Relaxed surfaces of In3GaP4 (P-43m)

Miller indices refer to the conventional cell with roughly a = 5.8 Å. A slab's termination, or an adsorbate's site, needn't be the most stable one. Unless it was free, the lattice is the bulk crystal's, which may come from another functional.

A (210) slab (8 Ga, 24 In and 32 P atoms), relaxed in r2SCAN:
64
Lattice="11.5849 0 0 0 12.9523 0 0 0 24.7019" pbc="T T F"
P 10.524 9.842 7.511
P 3.564 9.915 7.632
P 0.917 3.215 7.679
In 2.003 0.972 7.935
Ga 0.248 8.19 8.012
P 7.827 2.549 8.128
In 1.234 11.199 8.113
P 9.568 1.271 8.748
In 2.667 4.573 8.716
In 5.161 11.476 8.735
P 7.23 7.154 8.799
In 8.328 4.907 8.891
P 4.348 0.866 9.147
P 1.689 6.951 9.153
In 8.819 9.048 9.546
Ga 11.29 2.652 9.729
Ga 6.054 2.477 9.794
In 3.1 9.005 9.958
P 4.632 4.412 10.248
P 7.153 10.95 10.281
P 10.21 4.582 10.536
P 1.523 10.886 10.678
In 8.701 0.058 10.827
In 5.994 6.537 10.965
In 0.016 6.594 11.092
In 2.918 0.01 11.184
P 1.301 1.99 11.529
P 10.246 8.623 11.667
P 7.269 1.943 11.761
P 4.519 8.391 11.92
In 2.952 3.858 12.183
Ga 5.871 10.313 12.261
Ga 0.079 10.41 12.44
In 8.744 3.913 12.518
P 10.311 12.333 12.782
P 1.477 5.828 12.941
P 4.453 12.1 13.035
P 7.093 5.782 13.173
In 8.711 7.761 13.518
In 5.809 1.177 13.61
In 0.202 1.234 13.737
In 2.909 7.714 13.875
P 7.316 9.837 14.024
P 4.417 3.19 14.166
P 1.36 9.774 14.42
P 10.424 3.36 14.454
In 8.892 11.718 14.744
Ga 0.262 5.294 14.908
Ga 5.498 5.119 14.972
In 3.026 11.676 15.156
P 7.482 0.821 15.549
P 10.14 6.905 15.555
In 2.536 2.864 15.811
P 1.437 0.617 15.903
In 8.46 3.198 15.986
P 3.775 6.5 15.954
In 10.953 9.248 15.967
P 2.034 5.222 16.574
In 7.027 9.525 16.589
Ga 6.041 12.534 16.69
In 7.795 6.8 16.767
P 6.709 4.556 17.022
P 9.356 10.808 17.07
P 4.731 10.882 17.191

A (110) slab (5 Ga, 15 In and 20 P atoms), relaxed in r2SCAN with the first 16 atoms held:
40
Lattice="5.7925 0 0 0 8.1918 0 0 0 32.8631" pbc="T T F"
Ga 0 0 13.405
P 4.409 1.956 13.405
In 0 4.096 13.405
P 4.409 6.235 13.405
P 1.383 0 15.362
In 2.896 2.048 15.453
P 1.383 4.096 15.545
In 2.896 6.144 15.453
In 0 0 17.501
P 4.409 2.14 17.501
Ga 0 4.096 17.501
P 4.409 6.052 17.501
In 2.896 2.048 19.549
P 1.383 4.096 19.458
In 2.896 6.144 19.549
P 1.383 0 19.641
P 1.328 0 6.989
P 1.088 4.096 7.174
In 2.497 2.093 7.685
In 2.497 6.099 7.685
In 0.014 0 9.196
P 4.412 2.141 9.314
Ga 0.001 4.096 9.282
P 4.412 6.051 9.314
P 1.378 4.096 11.264
P 1.34 0 11.421
In 2.883 2.032 11.378
In 2.883 6.16 11.378
Ga 5.775 0 21.569
P 4.382 1.956 21.626
In 5.774 4.096 21.566
P 4.382 6.235 21.626
P 1.395 0 23.518
In 2.902 2.045 23.746
P 1.389 4.096 23.705
In 2.902 6.147 23.746
Ga 5.383 4.096 25.209
In 5.397 0 25.289
P 4.265 2.169 25.925
P 4.265 6.023 25.925

A (210) slab (8 Ga, 24 In and 32 P atoms), relaxed in r2SCAN+rVV10:
64
Lattice="11.5452 0 0 0 12.908 0 0 0 24.6664" pbc="T T F"
P 3.829 9.894 7.413
P 10.196 9.913 7.521
P 0.975 3.196 7.715
In 2.128 0.943 7.954
Ga 0.246 8.492 8.023
P 7.981 2.325 8.154
In 0.079 11.901 8.43
In 5.31 11.351 8.647
In 2.678 4.667 8.673
P 7.253 7.003 8.725
In 8.39 4.756 8.873
P 9.725 1.145 9.046
P 1.628 7.072 9.038
P 4.433 0.774 9.136
In 8.719 8.956 9.562
In 3.055 9.189 9.663
Ga 6.103 2.391 9.79
Ga 11.428 2.65 9.816
P 4.652 4.377 10.189
P 7.183 10.905 10.345
P 10.247 4.535 10.546
P 1.35 10.956 10.548
In 5.95 6.531 10.868
In 0.025 6.619 11.019
In 2.925 12.882 11.136
In 8.689 12.89 11.068
P 1.353 1.947 11.603
P 4.449 8.45 11.669
P 10.197 8.61 11.66
P 7.266 1.941 11.813
In 3 3.836 12.142
Ga 5.853 10.264 12.246
Ga 0.081 10.389 12.42
In 8.773 3.909 12.524
P 1.494 5.804 12.854
P 4.424 12.043 13.006
P 10.222 12.203 12.998
P 7.126 5.798 13.064
In 8.698 7.771 13.53
In 5.798 1.126 13.647
In 2.916 7.762 13.598
In 0.177 1.213 13.798
P 4.474 3.209 14.12
P 7.123 9.697 14.119
P 1.41 9.747 14.322
P 10.425 3.368 14.477
Ga 5.655 5.095 14.851
Ga 0.331 5.353 14.876
In 8.828 11.464 15.003
In 2.947 11.697 15.104
P 10.206 6.97 15.53
P 7.401 0.673 15.629
P 3.952 6.6 15.621
In 2.617 2.989 15.794
P 1.48 0.742 15.942
In 8.451 3.078 15.993
In 11.083 9.301 16.02
In 5.852 8.752 16.236
P 2.208 5.42 16.512
Ga 6.019 12.16 16.643
In 7.9 6.802 16.712
P 6.747 4.549 16.951
P 4.423 10.74 17.145
P 9.602 10.759 17.254

A (110) slab (5 Ga, 15 In and 20 P atoms), relaxed in r2SCAN+rVV10 with the first 16 atoms held:
40
Lattice="5.7726 0 0 0 8.1637 0 0 0 32.801" pbc="T T F"
P 1.378 0 13.2
In 2.886 2.041 13.293
In 2.886 6.123 13.293
P 1.378 4.082 13.385
In 0 0 15.334
P 4.395 2.134 15.334
Ga 0 4.082 15.334
P 4.395 6.03 15.334
P 1.378 4.082 17.282
In 2.886 2.041 17.375
In 2.886 6.123 17.375
P 1.378 0 17.467
Ga 0 0 19.416
P 4.395 1.948 19.416
In 0 4.082 19.416
P 4.395 6.215 19.416
P 4.243 2.16 6.926
P 4.243 6.003 6.926
In 5.377 0 7.569
Ga 5.36 4.082 7.645
In 2.893 2.038 9.107
P 1.382 4.082 9.148
In 2.893 6.125 9.107
P 1.389 0 9.338
P 4.365 1.95 11.222
P 4.365 6.214 11.222
Ga 5.754 0 11.28
In 5.755 4.082 11.283
P 1.332 0 21.395
In 2.873 2.023 21.436
In 2.873 6.141 21.436
P 1.374 4.082 21.55
P 4.397 2.134 23.493
Ga 0.002 4.082 23.526
P 4.397 6.03 23.493
In 0.016 0 23.616
In 2.487 2.087 25.12
In 2.487 6.077 25.12
P 1.074 4.082 25.636
P 1.319 0 25.824
